Relaxed crystal structures

SmFeO3 (Pnma), relaxed in r2SCAN+rVV10:
{"group": "Pnma", "cell": {"a": 5.604, "b": 7.674, "c": 5.36}, "sites": [["Sm", "4c", 0.061, 0.25, 0.5152], ["Fe", "4a", 0, 0, 0], ["O", "4c", 0.472, 0.25, 0.4051], ["O", "8d", 0.2013, 0.5498, 0.2999]]}

SmFeO3 (Pnma), relaxed in HSE06:
{"group": "Pnma", "cell": {"a": 5.617, "b": 7.694, "c": 5.373}, "sites": [["Sm", "4c", 0.0614, 0.25, 0.5158], ["Fe", "4a", 0, 0, 0], ["O", "4c", 0.4692, 0.25, 0.4026], ["O", "8d", 0.201, 0.5512, 0.2998]]}

LiNiSbO4 (Imma), relaxed in r2SCAN+rVV10:
{"group": "Imma", "cell": {"a": 5.922, "b": 6.139, "c": 8.492}, "sites": [["Li", "4e", 0, 0.25, 0.6412], ["Ni", "4c", 0.25, 0.25, 0.25], ["Sb", "4a", 0, 0, 0], ["O", "8h", 0, 0.0194, 0.2286], ["O", "8i", 0.2282, 0.25, 0.0027]]}

LiNiSbO4 (P4122), relaxed in r2SCAN+rVV10:
{"group": "P4_122", "cell": {"a": 6.028, "c": 8.476}, "sites": [["Li", "4c", 0.2467, 0.2467, 0.375], ["Ni", "4a", 0, 0.2378, 0], ["Sb", "4b", 0.5, 0.233, 0], ["O", "8d", 0.979, 0.2571, 0.244], ["O", "8d", 0.5237, 0.2616, 0.2375]]}

LiMgSbO4 (P4122), no spin, relaxed in r2SCAN+rVV10:
{"group": "P4_122", "cell": {"a": 6.061, "c": 8.502}, "sites": [["Li", "4c", 0.2485, 0.2485, 0.375], ["Mg", "4a", 0, 0.2333, 0], ["Sb", "4b", 0.5, 0.235, 0], ["O", "8d", 0.9764, 0.2602, 0.2438], ["O", "8d", 0.5232, 0.2623, 0.2362]]}

LiMgSbO4 (Imma), no spin, relaxed in r2SCAN+rVV10:
{"group": "Imma", "cell": {"a": 5.98, "b": 6.13, "c": 8.55}, "sites": [["Li", "4e", 0, 0.25, 0.6463], ["Mg", "4c", 0.25, 0.25, 0.25], ["Sb", "4a", 0, 0, 0], ["O", "8h", 0, 0.02, 0.2261], ["O", "8i", 0.2267, 0.25, 0.0022]]}

LiMnAlF6 (P-31c), relaxed in r2SCAN+rVV10:
{"group": "P-31c", "cell": {"a": 4.896, "c": 9.026}, "sites": [["Li", "2c", "1/3", "2/3", 0.25], ["Mn", "2b", 0, 0, 0], ["Al", "2d", "2/3", "1/3", 0.25], ["F", "12i", 0.0258, 0.3655, 0.6371]]}

LiMnAlF6 (P321), relaxed in r2SCAN+rVV10:
{"group": "P321", "cell": {"a": 8.424, "c": 4.656}, "sites": [["Li", "3f", 0.707, 0, 0.5], ["Mn", "3e", 0.3658, 0, 0], ["Al", "1a", 0, 0, 0], ["Al", "2d", "1/3", "2/3", 0.5016], ["F", "6g", 0.1071, 0.9029, 0.7806], ["F", "6g", 0.4141, 0.5453, 0.7216], ["F", "6g", 0.236, 0.7741, 0.2844]]}
